Relaxed structures from a DFT study of Ti on Se's site in free-standing monolayer 1T-PtSe2

They can include metastable forms and reference structures, such as a clean host or a free molecule. Learned potentials proposed many of the starting structures, and made any amorphous part.

A slab (Pt25Se49Ti, charge +2, net moment 2 μB), relaxed in r2SCAN+rVV10:
75
Lattice="18.4222 0 0 -9.2111 15.9541 0 0 0 19" pbc="T T F"
Se 0.227 4.318 7.735
Se 16.599 0.837 7.861
Se 3.89 4.348 7.86
Se 9.211 13.622 7.915
Se 1.822 1.039 7.998
Se -1.892 7.459 8.029
Se 1.836 7.46 7.973
Se 5.56 7.469 7.998
Se 7.359 10.617 8.02
Se 3.673 10.652 8.045
Se 5.531 1.048 8.061
Se 9.231 1.051 8.132
Se 7.415 4.241 8.052
Se 14.69 4.315 8.121
Se 9.242 7.429 8.055
Se 12.887 7.465 8.111
Se 11.069 10.633 8.063
Se -3.692 10.655 8.095
Se -0.016 10.651 8.055
Se -5.523 13.833 8.072
Se -1.845 13.833 8.097
Se 1.832 13.854 8.107
Se 5.511 13.875 8.076
Se 12.906 1.084 8.193
Se 11.118 4.225 8.165
Ti -0.559 2.474 9.184
Pt 1.917 3.211 9.246
Pt 5.525 3.206 9.341
Pt -0.009 6.337 9.259
Pt 3.703 6.384 9.277
Pt 1.834 9.557 9.348
Pt 7.372 12.746 9.341
Pt 9.211 15.881 9.324
Pt 3.672 0.007 9.387
Pt 7.36 0.002 9.424
Pt 9.215 3.189 9.44
Pt -3.699 6.441 9.443
Pt 7.375 6.384 9.356
Pt 11.056 6.389 9.435
Pt -5.536 9.599 9.425
Pt -1.847 9.575 9.389
Pt 5.521 9.572 9.356
Pt 9.207 9.571 9.363
Pt -3.692 12.776 9.419
Pt -0.005 12.761 9.412
Pt 3.682 12.762 9.396
Pt 11.034 12.77 9.371
Pt 1.838 15.949 9.483
Pt 5.533 15.942 9.487
Pt 12.913 3.186 9.565
Pt 15.768 3.235 9.983
Se 1.856 5.284 10.583
Se 0 8.43 10.646
Se 7.333 2.147 10.73
Se 3.626 2.164 10.665
Se 5.512 5.337 10.656
Se 9.188 5.336 10.739
Se -1.795 5.372 10.722
Se 3.675 8.476 10.657
Se 7.361 8.507 10.679
Se 11.028 8.527 10.73
Se -5.554 11.733 10.739
Se -1.844 11.69 10.733
Se 1.846 11.667 10.711
Se 5.539 11.694 10.697
Se 9.19 11.692 10.687
Se -7.413 14.931 10.699
Se -3.717 14.914 10.729
Se 7.434 14.857 10.715
Se 11.013 2.13 10.824
Se 12.887 5.378 10.831
Se -3.68 8.547 10.754
Se 3.698 14.847 10.774
Se -0.02 14.877 10.766
Se 14.402 1.797 11.265

A slab (Pt25Se49Ti, charge +2, net moment 2 μB), relaxed in r2SCAN+rVV10:
75
Lattice="18.4222 0 0 -9.2111 15.9541 0 0 0 19" pbc="T T F"
Se 3.822 4.334 8.096
Se 14.594 4.334 8.096
Se 9.208 13.664 8.094
Se 9.208 1.049 8.219
Se 5.519 1.051 8.223
Se 12.897 1.05 8.224
Se 7.377 4.242 8.185
Se 11.04 4.242 8.184
Se -1.831 7.445 8.225
Se 1.826 7.444 8.226
Se 9.208 7.443 8.163
Se 5.519 7.458 8.186
Se 12.898 7.456 8.184
Se -3.676 10.641 8.218
Se -0.003 10.639 8.229
Se 3.671 10.642 8.219
Se 7.352 10.63 8.186
Se 11.066 10.629 8.185
Se -5.523 13.836 8.223
Se -1.842 13.824 8.228
Se 1.836 13.824 8.229
Se 5.518 13.838 8.225
Se 1.829 1.072 8.267
Se 16.586 1.075 8.271
Se -0.006 4.241 8.274
Pt 5.532 3.199 9.524
Pt 9.208 3.185 9.529
Pt 12.884 3.199 9.523
Pt 3.693 6.382 9.525
Pt 7.368 6.381 9.498
Pt 11.049 6.381 9.496
Pt 14.724 6.381 9.524
Pt -5.525 9.572 9.528
Pt 5.52 9.573 9.529
Pt 9.208 9.568 9.498
Pt 11.046 12.749 9.522
Pt 7.37 12.751 9.524
Pt 1.888 3.219 9.584
Pt 16.525 3.222 9.59
Pt -0.003 6.393 9.575
Pt -1.843 9.575 9.552
Pt 1.839 9.575 9.552
Pt -3.685 12.762 9.551
Pt -0.003 12.762 9.558
Pt 3.679 12.762 9.552
Pt -5.521 15.948 9.569
Pt 5.514 15.949 9.573
Pt 9.208 15.899 9.577
Pt -1.844 15.95 9.552
Pt 1.837 15.95 9.553
Ti -0.004 2.126 10.533
Se 5.537 5.325 10.848
Se 9.209 5.327 10.833
Se 12.879 5.325 10.847
Se 7.374 8.502 10.834
Se 11.043 8.502 10.833
Se 9.208 11.682 10.846
Se 3.703 2.137 10.898
Se 7.366 2.133 10.868
Se 11.051 2.133 10.868
Se 14.71 2.138 10.903
Se -1.865 5.334 10.906
Se 1.859 5.331 10.903
Se -3.693 8.504 10.868
Se -0.003 8.513 10.884
Se 3.687 8.504 10.868
Se -5.536 11.694 10.866
Se -1.849 11.697 10.88
Se 1.843 11.697 10.88
Se 5.53 11.695 10.868
Se -7.373 14.866 10.895
Se -3.686 14.887 10.882
Se -0.003 14.893 10.881
Se 3.679 14.888 10.884
Se 7.366 14.867 10.899

A slab (Pt25Se49Ti), relaxed in r2SCAN+rVV10:
75
Lattice="18.4222 0 0 -9.2111 15.9541 0 0 0 19" pbc="T T F"
Se 3.844 4.352 8.095
Se 14.572 4.35 8.095
Se 9.207 13.638 8.095
Se 1.839 1.065 8.175
Se 5.533 1.069 8.222
Se 12.881 1.069 8.222
Se 16.575 1.066 8.176
Se -0.005 4.257 8.176
Se 11.03 4.253 8.25
Se 9.207 7.448 8.246
Se -1.854 7.455 8.222
Se 1.846 7.455 8.222
Se -0.004 10.641 8.235
Se -5.528 13.818 8.223
Se -1.844 13.828 8.235
Se 1.837 13.828 8.235
Se 5.521 13.819 8.223
Se 9.207 1.071 8.251
Se 7.384 4.252 8.251
Se 5.528 7.467 8.251
Se 12.886 7.467 8.25
Se -3.693 10.636 8.252
Se 3.685 10.636 8.252
Se 7.351 10.624 8.252
Se 11.063 10.625 8.252
Pt 3.681 0.002 9.524
Pt 14.733 0.003 9.525
Pt 1.849 3.199 9.47
Pt 5.529 3.2 9.546
Pt 12.885 3.2 9.546
Pt 16.565 3.2 9.472
Pt -0.004 6.384 9.524
Pt 3.69 6.386 9.546
Pt 14.725 6.387 9.546
Pt 7.367 12.757 9.547
Pt 11.047 12.757 9.547
Pt 9.207 15.945 9.469
Pt 7.363 0.003 9.562
Pt 11.051 0.003 9.562
Pt 9.207 3.191 9.585
Pt 7.367 6.385 9.568
Pt 11.047 6.385 9.567
Pt -5.529 9.576 9.586
Pt -1.845 9.574 9.562
Pt 1.837 9.574 9.562
Pt 5.521 9.576 9.587
Pt 9.207 9.573 9.569
Pt -3.689 12.767 9.562
Pt -0.004 12.766 9.563
Pt 3.681 12.767 9.562
Ti -0.003 2.128 10.549
Se 3.648 2.137 10.839
Se 14.765 2.137 10.84
Se -1.836 5.29 10.839
Se 1.828 5.289 10.839
Se -7.395 14.919 10.84
Se 7.388 14.919 10.84
Se 7.351 2.12 10.904
Se 11.063 2.12 10.904
Se 5.518 5.317 10.876
Se 9.207 5.323 10.899
Se 12.897 5.317 10.875
Se -3.673 8.504 10.904
Se -0.004 8.493 10.871
Se 3.664 8.504 10.905
Se 7.367 8.51 10.9
Se 11.048 8.51 10.9
Se -5.529 11.72 10.905
Se -1.846 11.702 10.888
Se 1.838 11.702 10.888
Se 5.521 11.72 10.905
Se 9.207 11.708 10.877
Se -3.704 14.903 10.871
Se -0.004 14.893 10.888
Se 3.696 14.902 10.871

A slab (Pt25Se49Ti, net moment 2 μB), relaxed in r2SCAN+rVV10:
75
Lattice="18.4222 0 0 -9.2111 15.9541 0 0 0 19" pbc="T T F"
Se 3.858 4.373 8.091
Se 14.558 4.353 8.088
Se 9.19 13.608 8.09
Se 5.521 1.06 8.232
Se 9.209 1.061 8.239
Se 12.896 1.053 8.24
Se 7.39 4.25 8.22
Se 11.022 4.253 8.211
Se -1.837 7.443 8.238
Se 1.831 7.44 8.249
Se 9.203 7.445 8.21
Se 5.528 7.465 8.233
Se 12.877 7.467 8.211
Se -3.687 10.633 8.238
Se -0.004 10.635 8.24
Se 7.347 10.617 8.233
Se 11.064 10.612 8.22
Se -5.529 13.828 8.233
Se -1.845 13.825 8.235
Se 1.837 13.824 8.24
Se 1.823 1.07 8.276
Se 16.589 1.093 8.306
Se -0.027 4.226 8.303
Se 3.682 10.633 8.252
Se 5.521 13.833 8.25
Pt 5.533 3.201 9.536
Pt 12.88 3.2 9.533
Pt 7.37 6.38 9.541
Pt 11.045 6.382 9.534
Pt 14.718 6.385 9.532
Pt 9.208 9.565 9.541
Pt 11.044 12.746 9.537
Pt 1.893 3.21 9.562
Pt 9.209 3.186 9.563
Pt 16.486 3.241 9.6
Pt -0.006 6.383 9.584
Pt 3.696 6.393 9.551
Pt -1.845 9.57 9.563
Pt 1.837 9.571 9.569
Pt 5.521 9.57 9.576
Pt 12.895 9.57 9.562
Pt 7.36 12.741 9.552
Pt -3.689 12.761 9.559
Pt -0.005 12.762 9.565
Pt 3.679 12.762 9.57
Pt -5.524 15.948 9.569
Pt 9.217 15.894 9.563
Pt -1.846 15.952 9.559
Pt 1.839 15.951 9.565
Pt 5.518 15.951 9.586
Ti -0.012 2.13 10.592
Se 3.703 2.14 10.876
Se 7.362 2.122 10.889
Se 11.059 2.124 10.89
Se 14.697 2.137 10.912
Se -1.875 5.343 10.912
Se 1.86 5.312 10.891
Se 5.533 5.32 10.865
Se 9.211 5.321 10.871
Se 12.883 5.321 10.86
Se -3.683 8.499 10.888
Se -0.005 8.512 10.894
Se 3.669 8.507 10.908
Se 7.372 8.502 10.878
Se 11.047 8.501 10.871
Se -5.53 11.701 10.888
Se -1.848 11.697 10.887
Se 1.835 11.699 10.892
Se 5.516 11.705 10.908
Se 9.208 11.687 10.865
Se -7.373 14.862 10.878
Se -3.684 14.886 10.885
Se -0.005 14.89 10.887
Se 3.675 14.886 10.896
Se 7.38 14.871 10.892

A slab (Pt25Se49Ti, net moment 2 μB), relaxed in r2SCAN+rVV10:
75
Lattice="18.4222 0 0 -9.2111 15.9541 0 0 0 19" pbc="T T F"
Se 3.85 4.329 7.904
Se 9.231 13.648 7.905
Se 16.546 1.013 7.975
Se 1.816 1.08 8.009
Se 5.527 1.068 8.046
Se 0.028 4.31 7.974
Se 1.841 7.427 7.99
Se 5.574 7.45 8.031
Se -0.025 10.637 8.031
Se 3.713 10.621 7.981
Se 7.389 10.595 8.031
Se -5.53 13.825 8.046
Se 1.829 13.849 8.031
Se 5.542 13.839 7.991
Se 9.212 1.079 8.117
Se 7.413 4.253 8.09
Se 9.276 7.409 8.137
Se -3.697 10.628 8.117
Se 11.078 10.599 8.091
Se -1.858 13.837 8.058
Se 12.867 1.12 8.178
Se 11.122 4.249 8.242
Se -1.905 7.442 8.177
Se 12.935 7.39 8.242
Se 14.86 4.184 8.564
Pt 3.659 0.015 9.346
Pt 18.41 0.013 9.303
Pt 1.826 3.196 9.303
Pt 3.698 6.372 9.318
Pt 1.858 9.576 9.31
Pt 3.69 12.749 9.31
Pt 7.385 12.758 9.318
Pt 7.349 0.003 9.396
Pt 5.518 3.199 9.361
Pt 0.022 6.417 9.393
Pt 7.38 6.379 9.409
Pt -1.838 9.599 9.435
Pt 5.537 9.567 9.352
Pt 9.22 9.566 9.41
Pt -3.696 12.78 9.396
Pt -0.004 12.766 9.36
Pt 11.043 12.768 9.361
Pt 1.822 15.938 9.435
Pt 5.507 15.919 9.395
Pt 9.203 3.184 9.471
Pt 11.069 6.374 9.549
Pt -5.525 9.584 9.472
Ti -0.675 2.519 9.558
Pt 12.873 3.146 9.656
Pt -3.656 6.425 9.656
Se 3.613 2.155 10.643
Se 1.86 11.69 10.644
Se -7.428 14.94 10.644
Se 7.318 2.118 10.739
Se 1.873 5.292 10.653
Se 5.506 5.322 10.682
Se 0.066 8.549 10.691
Se 3.676 8.504 10.654
Se 7.356 8.517 10.717
Se -5.544 11.749 10.739
Se -1.832 11.738 10.721
Se 5.527 11.71 10.654
Se 9.198 11.717 10.683
Se 3.683 14.814 10.691
Se -3.724 14.914 10.698
Se -0.028 14.863 10.721
Se 7.407 14.879 10.654
Se 10.967 2.065 10.844
Pt 16.021 3.513 10.795
Se 9.175 5.312 10.805
Se 11.041 8.544 10.805
Se -3.672 8.616 10.844
Se 12.878 5.329 10.973
Se 14.444 1.756 11.096
Se -1.665 5.757 11.094

A slab (Pt25Se49Ti, charge +1, net moment 1 μB), relaxed in r2SCAN+rVV10:
75
Lattice="18.4222 0 0 -9.2111 15.9541 0 0 0 19" pbc="T T F"
Se 3.81 4.313 7.928
Se 9.224 13.691 7.93
Se 16.553 0.962 7.956
Se 1.819 1.08 8.037
Se 0.082 4.328 7.957
Se 1.845 7.439 7.983
Se 5.569 7.447 8.009
Se -0.021 10.642 8.036
Se 3.705 10.625 7.978
Se 7.39 10.601 8.01
Se 1.827 13.843 8.037
Se 5.534 13.829 7.984
Se 5.518 1.06 8.053
Se 9.208 1.069 8.108
Se 7.401 4.248 8.071
Se 9.274 7.411 8.106
Se -3.69 10.636 8.108
Se 11.075 10.614 8.072
Se -5.528 13.837 8.053
Se -1.857 13.836 8.066
Se 12.868 1.105 8.16
Se 11.115 4.243 8.21
Se -1.89 7.447 8.161
Se 12.938 7.396 8.211
Se 14.853 4.188 8.514
Pt 1.852 3.198 9.342
Pt 3.702 6.374 9.308
Pt 1.859 9.58 9.314
Pt 5.538 9.567 9.335
Pt 3.687 12.746 9.314
Pt 7.386 12.754 9.309
Pt 9.21 15.947 9.337
Pt 3.664 0.013 9.374
Pt 7.349 0.003 9.4
Ti -0.721 2.544 9.449
Pt 5.512 3.202 9.354
Pt 0.031 6.427 9.39
Pt 7.381 6.379 9.385
Pt -1.838 9.599 9.43
Pt 9.22 9.565 9.385
Pt -3.696 12.779 9.4
Pt -0.006 12.767 9.37
Pt 11.037 12.771 9.356
Pt 1.82 15.937 9.43
Pt 5.502 15.906 9.389
Pt 9.198 3.184 9.451
Pt 11.069 6.373 9.515
Pt -5.526 9.587 9.45
Pt 12.872 3.145 9.623
Pt -3.655 6.424 9.623
Se 3.689 8.5 10.64
Se 5.537 11.703 10.64
Se 7.315 2.13 10.727
Se 3.622 2.151 10.682
Pt 16.028 3.508 10.735
Se 1.88 5.307 10.673
Se 5.514 5.329 10.678
Se 0.064 8.548 10.689
Se 7.363 8.513 10.694
Se -5.555 11.745 10.727
Se -1.837 11.733 10.725
Se 1.861 11.69 10.655
Se 9.196 11.706 10.679
Se 3.683 14.817 10.689
Se -7.422 14.936 10.68
Se -3.719 14.91 10.712
Se -0.027 14.87 10.725
Se 7.399 14.869 10.671
Se 10.967 2.077 10.821
Se 9.178 5.316 10.778
Se 11.039 8.539 10.778
Se -3.683 8.607 10.82
Se 12.877 5.329 10.936
Se 14.443 1.761 11.072
Se -1.67 5.754 11.072

A slab (Pt25Se49Ti, charge +1, net moment 1 μB), relaxed in r2SCAN+rVV10:
75
Lattice="18.4222 0 0 -9.2111 15.9541 0 0 0 19" pbc="T T F"
Se 3.833 4.332 7.926
Se 9.219 13.661 7.926
Se 16.558 0.946 7.974
Se 0.091 4.333 7.974
Se 1.847 7.449 7.987
Se 5.578 7.446 8.008
Se -0.027 10.648 8.049
Se 3.702 10.626 7.981
Se 7.395 10.592 8.008
Se 1.818 13.845 8.049
Se 5.526 13.822 7.987
Se 1.796 1.091 8.089
Se 5.501 1.062 8.086
Se 9.201 1.07 8.127
Se 7.402 4.242 8.086
Se 9.281 7.405 8.114
Se -3.695 10.643 8.128
Se 11.081 10.614 8.086
Se -1.867 13.842 8.089
Se -5.538 13.851 8.086
Se 12.867 1.104 8.172
Se 11.118 4.24 8.228
Se 12.941 7.397 8.228
Se -1.891 7.451 8.172
Se 14.859 4.185 8.526
Pt 3.711 6.389 9.31
Pt 1.857 9.586 9.322
Pt 5.539 9.566 9.333
Pt 3.68 12.745 9.322
Pt 7.376 12.738 9.309
Pt 3.65 0.021 9.418
Pt 7.341 0.007 9.424
Pt 1.86 3.231 9.371
Pt 5.507 3.209 9.376
Pt 0.037 6.436 9.398
Pt 7.386 6.377 9.391
Pt -1.841 9.603 9.444
Pt 9.224 9.561 9.391
Pt -3.704 12.785 9.424
Pt -0.013 12.771 9.386
Pt 11.028 12.772 9.376
Pt 1.817 15.938 9.444
Pt 5.499 15.896 9.397
Pt 9.185 15.92 9.371
Ti -0.662 2.51 9.467
Pt 9.199 3.183 9.47
Pt 11.073 6.371 9.531
Pt -5.526 9.588 9.47
Pt 12.88 3.143 9.636
Pt -3.65 6.42 9.637
Se 3.69 8.508 10.644
Se 5.531 11.697 10.644
Se 7.312 2.136 10.749
Se 3.621 2.168 10.717
Pt 16.062 3.491 10.718
Se 1.893 5.334 10.683
Se 5.516 5.342 10.688
Se 7.363 8.513 10.695
Se 0.064 8.554 10.7
Se -5.562 11.745 10.749
Se -1.842 11.735 10.742
Se 1.856 11.693 10.666
Se 9.186 11.698 10.688
Se 3.678 14.813 10.7
Se 7.381 14.839 10.683
Se -7.435 14.926 10.717
Se -3.725 14.915 10.741
Se -0.03 14.873 10.742
Se 10.973 2.077 10.836
Se 9.179 5.318 10.792
Se 11.038 8.537 10.792
Se -3.681 8.605 10.837
Se 12.884 5.325 10.95
Se 14.464 1.757 11.074
Se -1.658 5.741 11.074

A slab (Pt25Se49Ti, charge +1, net moment 1 μB), relaxed in r2SCAN+rVV10:
75
Lattice="18.4222 0 0 -9.2111 15.9541 0 0 0 19" pbc="T T F"
Se 0.108 4.297 7.729
Se 3.891 4.339 7.8
Se 16.571 0.925 7.863
Se 1.823 1.032 7.913
Se 1.829 7.443 7.919
Se 9.215 13.636 7.865
Se 5.542 1.055 7.99
Se 7.425 4.246 8.019
Se 9.242 7.424 8.038
Se -1.913 7.462 8.007
Se 5.558 7.465 7.968
Se -3.701 10.648 8.047
Se -0.02 10.648 7.99
Se 3.684 10.642 7.98
Se 7.358 10.611 7.987
Se 11.067 10.615 8.026
Se -5.525 13.819 8
Se -1.847 13.834 8.028
Se 1.835 13.862 8.041
Se 5.525 13.885 8.024
Se 9.237 1.064 8.087
Se 12.886 7.452 8.1
Se 12.904 1.103 8.175
Se 11.126 4.232 8.156
Se 14.743 4.29 8.206
Pt 1.854 3.185 9.157
Pt -0.02 6.344 9.221
Pt 3.687 6.369 9.235
Pt 9.209 15.928 9.245
Pt 3.668 0.009 9.29
Ti -0.613 2.502 9.302
Pt 5.527 3.198 9.289
Pt 7.369 6.381 9.331
Pt -1.847 9.584 9.343
Pt 1.836 9.555 9.279
Pt 5.519 9.569 9.316
Pt 9.204 9.572 9.336
Pt -0.004 12.762 9.342
Pt 3.685 12.76 9.327
Pt 7.376 12.758 9.298
Pt 11.038 12.768 9.314
Pt 7.359 0.003 9.359
Pt 9.216 3.189 9.412
Pt 11.052 6.39 9.426
Pt -5.537 9.598 9.393
Pt -3.693 12.778 9.354
Pt 1.836 15.948 9.437
Pt -3.696 6.452 9.45
Pt 5.527 15.937 9.452
Pt 12.902 3.19 9.567
Pt 15.735 3.298 10.172
Se 1.837 5.263 10.517
Se 3.605 2.167 10.556
Se 5.496 5.323 10.604
Se 0.01 8.451 10.594
Se 3.661 8.479 10.609
Se 1.846 11.667 10.636
Se 5.529 11.7 10.647
Se 9.194 11.706 10.636
Se -7.417 14.941 10.601
Se 7.331 2.133 10.683
Se 9.179 5.331 10.719
Se 7.35 8.511 10.65
Se 11.027 8.536 10.708
Se -3.675 8.575 10.731
Se -5.546 11.742 10.689
Se -1.839 11.705 10.672
Se 3.687 14.825 10.72
Se -3.722 14.919 10.654
Se -0.026 14.868 10.704
Se 7.444 14.871 10.656
Se 10.999 2.112 10.803
Se -1.767 5.447 10.753
Se 12.879 5.384 10.836
Se 14.357 1.737 11.271

A slab (Pt25Se49Ti, charge +1, net moment 1 μB), relaxed in r2SCAN+rVV10:
75
Lattice="18.4222 0 0 -9.2111 15.9541 0 0 0 19" pbc="T T F"
Se 3.823 4.346 8.116
Se 14.581 4.345 8.089
Se 9.201 13.661 8.116
Se 1.851 1.059 8.211
Se 5.536 1.059 8.226
Se 9.215 1.056 8.238
Se 12.897 1.053 8.23
Se 7.382 4.247 8.225
Se 11.036 4.249 8.209
Se -1.833 7.45 8.23
Se 1.84 7.442 8.247
Se 9.206 7.448 8.212
Se 5.523 7.461 8.246
Se 12.892 7.463 8.209
Se -3.675 10.637 8.238
Se 0.006 10.637 8.245
Se 7.353 10.632 8.246
Se 11.066 10.629 8.225
Se -5.518 13.821 8.226
Se -1.835 13.823 8.24
Se 1.845 13.822 8.245
Se 5.528 13.831 8.247
Se 16.58 1.093 8.25
Se -0.026 4.24 8.251
Se 3.687 10.635 8.259
Pt 1.867 3.186 9.523
Pt 5.535 3.197 9.543
Pt 12.891 3.2 9.53
Pt 7.375 6.38 9.546
Pt 11.054 6.381 9.53
Pt 14.728 6.381 9.53
Pt 9.216 9.569 9.546
Pt 11.052 12.753 9.543
Pt -9.194 15.935 9.523
Pt -5.513 15.947 9.548
Pt 14.735 0.002 9.567
Pt 9.216 3.186 9.557
Pt 16.52 3.225 9.579
Pt -0.003 6.383 9.567
Pt 3.696 6.383 9.559
Pt -5.52 9.571 9.557
Pt -1.838 9.572 9.565
Pt 1.844 9.57 9.574
Pt 5.528 9.572 9.582
Pt -3.68 12.761 9.563
Pt 0.004 12.761 9.572
Pt 3.688 12.763 9.575
Pt 7.373 12.753 9.559
Pt -1.837 15.952 9.562
Pt 1.846 15.951 9.565
Ti -0.007 2.132 10.553
Se 3.684 2.13 10.864
Se 7.37 2.126 10.887
Se 11.067 2.129 10.885
Se 14.72 2.135 10.902
Se -1.858 5.33 10.902
Se 1.84 5.286 10.884
Se 5.537 5.316 10.875
Se 9.221 5.321 10.869
Se 12.894 5.319 10.86
Se -3.679 8.497 10.885
Se 0.001 8.499 10.891
Se 3.68 8.501 10.911
Se 7.383 8.501 10.884
Se 11.056 8.499 10.869
Se -5.525 11.699 10.887
Se -1.841 11.696 10.892
Se 1.846 11.697 10.898
Se 5.531 11.708 10.911
Se 9.219 11.692 10.875
Se -7.371 14.89 10.864
Se -3.685 14.891 10.882
Se 0.004 14.892 10.892
Se 3.693 14.895 10.891
Se 7.396 14.909 10.884

A slab (Pt25Se49Ti, charge +1, net moment 1 μB), relaxed in HSE06:
75
Lattice="18.4601 0 0 -9.23 15.9869 0 0 0 19" pbc="T T F"
Se 3.824 4.35 8.133
Se 14.594 4.363 8.116
Se 9.221 13.697 8.133
Se 1.848 1.064 8.203
Se 5.547 1.066 8.234
Se 12.916 1.063 8.248
Se 7.395 4.259 8.244
Se 11.056 4.265 8.226
Se -1.846 7.467 8.248
Se 9.221 7.466 8.23
Se 12.911 7.476 8.226
Se 11.085 10.649 8.244
Se -5.533 13.847 8.233
Se 9.231 1.062 8.256
Se 16.604 1.112 8.264
Se -0.045 4.251 8.264
Se 1.834 7.458 8.264
Se 5.528 7.478 8.263
Se -3.688 10.658 8.256
Se -0.003 10.661 8.261
Se 3.688 10.661 8.274
Se 7.364 10.658 8.263
Se -1.844 13.854 8.254
Se 1.842 13.856 8.261
Se 5.535 13.868 8.264
Pt 1.868 3.2 9.485
Pt 5.547 3.206 9.534
Pt 12.909 3.215 9.528
Pt 7.384 6.398 9.542
Pt 11.069 6.399 9.527
Pt 14.747 6.397 9.529
Pt 9.227 9.591 9.542
Pt 11.074 12.777 9.534
Pt -5.533 15.984 9.523
Pt 9.24 15.966 9.485
Pt 7.383 0 9.554
Pt 11.075 0.001 9.562
Pt 14.762 0.011 9.563
Pt 9.232 3.196 9.554
Pt 16.549 3.237 9.583
Pt -0.012 6.396 9.563
Pt 3.697 6.398 9.553
Pt -5.536 9.59 9.554
Pt -1.847 9.593 9.562
Pt 1.842 9.592 9.567
Pt 5.533 9.595 9.576
Pt -3.692 12.79 9.554
Pt -0.001 12.79 9.565
Pt 3.69 12.793 9.567
Pt 7.383 12.784 9.553
Ti 0.016 2.122 10.532
Se 3.682 2.137 10.819
Se 1.84 5.295 10.847
Se 5.542 5.329 10.843
Se 9.233 5.337 10.844
Se 12.91 5.336 10.846
Se 11.071 8.519 10.844
Se 9.232 11.72 10.843
Se -7.394 14.926 10.819
Se -3.704 14.928 10.844
Se 7.41 14.944 10.847
Se 7.385 2.132 10.859
Se 11.089 2.139 10.86
Se 14.749 2.143 10.883
Se -1.864 5.342 10.884
Se -3.691 8.511 10.859
Se -0.003 8.518 10.864
Se 3.681 8.524 10.882
Se 7.39 8.523 10.857
Se -5.538 11.722 10.858
Se -1.85 11.723 10.864
Se 1.846 11.724 10.868
Se 5.535 11.735 10.882
Se -0.001 14.925 10.864
Se 3.698 14.929 10.864

A slab (Pt25Se49Ti), relaxed in HSE06:
75
Lattice="18.4601 0 0 -9.23 15.9869 0 0 0 19" pbc="T T F"
Se 3.856 4.358 8.119
Se 14.604 4.358 8.119
Se 9.23 13.668 8.121
Se 1.845 1.066 8.192
Se 5.549 1.07 8.241
Se 12.911 1.07 8.241
Se 16.616 1.067 8.193
Se -0.001 4.261 8.192
Se -1.855 7.468 8.241
Se 1.855 7.468 8.241
Se -5.536 13.843 8.241
Se 5.536 13.843 8.241
Se 9.23 1.071 8.271
Se 7.403 4.26 8.272
Se 11.057 4.26 8.271
Se 5.544 7.479 8.272
Se 9.23 7.461 8.267
Se 12.915 7.479 8.271
Se 7.372 10.644 8.272
Se 11.088 10.645 8.273
Se -3.697 10.655 8.271
Se 0 10.659 8.252
Se 3.697 10.655 8.271
Se -1.845 13.854 8.252
Se 1.845 13.854 8.252
Pt 3.691 0.001 9.519
Pt 14.77 0.001 9.519
Pt 1.863 3.206 9.454
Pt 5.547 3.205 9.545
Pt 12.913 3.205 9.544
Pt 16.597 3.207 9.456
Pt 0 6.392 9.519
Pt 3.703 6.399 9.545
Pt 14.757 6.399 9.545
Pt 7.386 12.779 9.546
Pt 11.074 12.779 9.546
Pt 9.23 15.969 9.457
Pt 7.383 0 9.558
Pt 11.078 0 9.558
Pt 9.23 3.195 9.584
Pt 7.387 6.396 9.567
Pt 11.073 6.396 9.567
Pt -5.536 9.593 9.584
Pt -1.845 9.591 9.558
Pt 1.845 9.591 9.558
Pt 5.536 9.593 9.584
Pt 9.23 9.589 9.568
Pt -3.693 12.791 9.559
Pt 0 12.789 9.558
Pt 3.693 12.791 9.559
Ti 0.001 2.134 10.527
Se 3.661 2.139 10.812
Se 14.799 2.139 10.812
Se -1.838 5.298 10.812
Se 1.837 5.297 10.811
Se 0 8.505 10.843
Se -7.406 14.945 10.814
Se -3.71 14.931 10.844
Se 3.71 14.932 10.844
Se 7.406 14.945 10.813
Se 7.373 2.12 10.88
Se 11.087 2.12 10.88
Se 5.533 5.326 10.852
Se 9.23 5.331 10.877
Se 12.927 5.326 10.852
Se -3.676 8.522 10.881
Se 3.676 8.522 10.881
Se 7.386 8.525 10.877
Se 11.074 8.525 10.877
Se -5.533 11.739 10.881
Se -1.845 11.724 10.861
Se 1.845 11.724 10.861
Se 5.533 11.739 10.881
Se 9.23 11.729 10.853
Se 0 14.92 10.861
